Orthorhombic Ta2Ru5As from first principles

The starting structure is a guess, made by putting other elements into another crystal's structure, and relaxing or resizing it with learned potentials.

How was it computed?
We optimised the atoms and lattice with plane-wave r2SCAN in our DFT code, keeping the symmetry. We then ran the hybrid HSE06 (our DFT code) on the result. For comparison we relaxed it with PBEsol (our DFT code).

Computing times, on virtual CPUs of a shared AMD EPYC server
Method | k-points | One run
r2SCAN (our DFT code) | 6×3×8 | 2.2 min on 1 CPU
r2SCAN (VASP) | 6×3×8 | not given
PBEsol (our DFT code) | 6×3×8 | 94 s on 1 CPU
r2SCAN+D3(BJ)-ATM (our DFT code) | 6×3×8 | 79 s on 1 CPU
SCAN+rVV10 (VASP) | 6×3×8 | not given
HSE06 (our DFT code) | 6×3×8 | 88 s on 8 CPUs
One run is the wall time to compute the 16-atom cell from scratch, at fixed geometry with those k-points, plus any analysis of its bands, orbitals and charges, which differs between methods.

HSE06 tends to make a metal's bands too wide and its moments too large, so a GGA is often nearer to measurement. The density of states is a broadened average over interpolated bands, and can be 20% or more from the value at the Fermi level itself.

Where are the atoms?
{"space_group": "Pbam (No. 55)", "abc_angstrom": [5.423, 10.621, 4.04], "angles": [90, 90, 90], "sites": [["As", "2d", 0, 0.5, 0.5], ["Ru", "2b", 0, 0, 0.5], ["Ru", "4g", 0.178, 0.3942, 0], ["Ru", "4h", 0.4186, 0.2497, 0.5], ["Ta", "4g", 0.1639, 0.1434, 0]]}

What does the calculation predict?
Property | Method and value
Formation energy (eV/atom) | r2SCAN gives −0.409, PBEsol gives −0.376
Volume per atom (Å³) | r2SCAN gives 14.54, PBEsol gives 14.35
Bulk modulus (GPa) | PBEsol gives 282
Density of states within 0.4 eV of E_F (states/eV per atom) | r2SCAN gives 0.44, HSE06 gives 0.29, PBEsol gives 0.49
Shear modulus (GPa) | PBEsol gives 134
Debye temperature from elasticity (K) | PBEsol gives 430

It has no band gap in r2SCAN, and the states at the Fermi level are mainly Ru d. It has none in HSE06 either.

What is known of its stability?
At 0 K, PBEsol finds no imaginary vibration at the zone centre, though the machine-learned potential PET-MAD-S 1.6 finds a vibration that is very soft or unstable.